Relaxed surfaces of GeTe (R3m)

Miller indices refer to the conventional cell with roughly a = 4.2 Å, c = 10.6 Å. A slab's termination, or an adsorbate's site, needn't be the most stable one. Unless it was free, the lattice is the bulk crystal's, which may come from another functional.

A (01-12) slab (5 Ge and 5 Te atoms), relaxed in r2SCAN+rVV10 with the first 2 atoms held:
10
Lattice="4.1719 0 0 0 4.3343 0 0 0 26.4689" pbc="T T F"
Ge 0 2.42 13.137
Te 2.086 0.543 13.331
Te 2.086 0.569 7.35
Ge 0 2.366 7.468
Ge 2.086 0.284 10.218
Te 0 2.728 10.238
Te 0 2.789 16.262
Ge 2.086 0.334 16.422
Ge 0 2.473 19.016
Te 2.086 0.658 19.233

A (11-20) slab (8 Ge and 8 Te atoms), relaxed in r2SCAN+rVV10:
16
Lattice="4.3343 0 0 0.3187 6.0074 0 0 0 28.8617" pbc="T T F"
Te 2.465 4.672 7.024
Ge 2.269 1.362 7.336
Ge 0.242 4.465 8.827
Te 0.149 1.627 9.116
Te 2.419 4.608 11.267
Ge 2.146 1.337 11.525
Ge 4.479 4.368 13.128
Te 0.098 1.598 13.379
Te 2.424 4.602 15.482
Ge 2.152 1.364 15.733
Ge 4.473 4.341 17.336
Te 0.092 1.604 17.595
Te 2.475 4.63 19.745
Ge 2.25 1.461 20.035
Ge 0.261 4.365 21.525
Te 0.139 1.668 21.838

A (01-15) slab (8 Ge and 8 Te atoms), relaxed in r2SCAN+rVV10 with the first 6 atoms held:
16
Lattice="4.1719 0 0 2.086 7.0174 0 0 0 27.8746" pbc="T T F"
Ge 4.172 6.849 11.468
Te 4.172 1.969 12.696
Ge 2.086 3.749 13.324
Te 4.172 5.887 14.551
Ge 4.172 0.648 15.179
Te 2.086 2.786 16.406
Te 4.172 4.123 7.249
Ge 2.086 5.74 8.023
Te 2.086 1.123 9.001
Ge 4.172 2.808 9.681
Te 2.086 5.078 10.784
Ge 4.172 4.551 17.154
Te 2.086 6.738 18.158
Ge 2.086 1.498 18.827
Te 4.172 3.698 20.08
Ge 2.086 5.426 20.62

A (12-32) slab (12 Ge and 12 Te atoms), relaxed in r2SCAN+rVV10 with the first 8 atoms held:
24
Lattice="6.0159 0 0 2.6636 6.8192 0 0 0 28.9093" pbc="T T F"
Ge 4.272 4.772 12.426
Te 7.071 5.038 12.511
Ge 1.379 2.073 13.75
Te 4.178 2.34 13.835
Ge 7.165 6.194 15.074
Te 3.948 6.46 15.159
Ge 4.272 3.496 16.398
Te 7.071 3.762 16.483
Te 1.183 2.316 7.21
Ge 4.489 2.168 7.465
Te 6.914 6.478 8.508
Ge 4.154 6.65 8.524
Ge 1.365 3.417 9.736
Te 4.138 3.678 9.777
Ge 4.435 0.695 11.121
Te 1.236 0.895 11.095
Ge 1.377 0.933 17.816
Te 4.18 1.018 17.774
Te 3.933 5.223 19.107
Ge 7.202 5.042 19.235
Ge 4.37 2.096 20.349
Te 1.12 2.384 20.484
Ge 4.167 6.624 21.468
Te 6.86 6.553 21.692
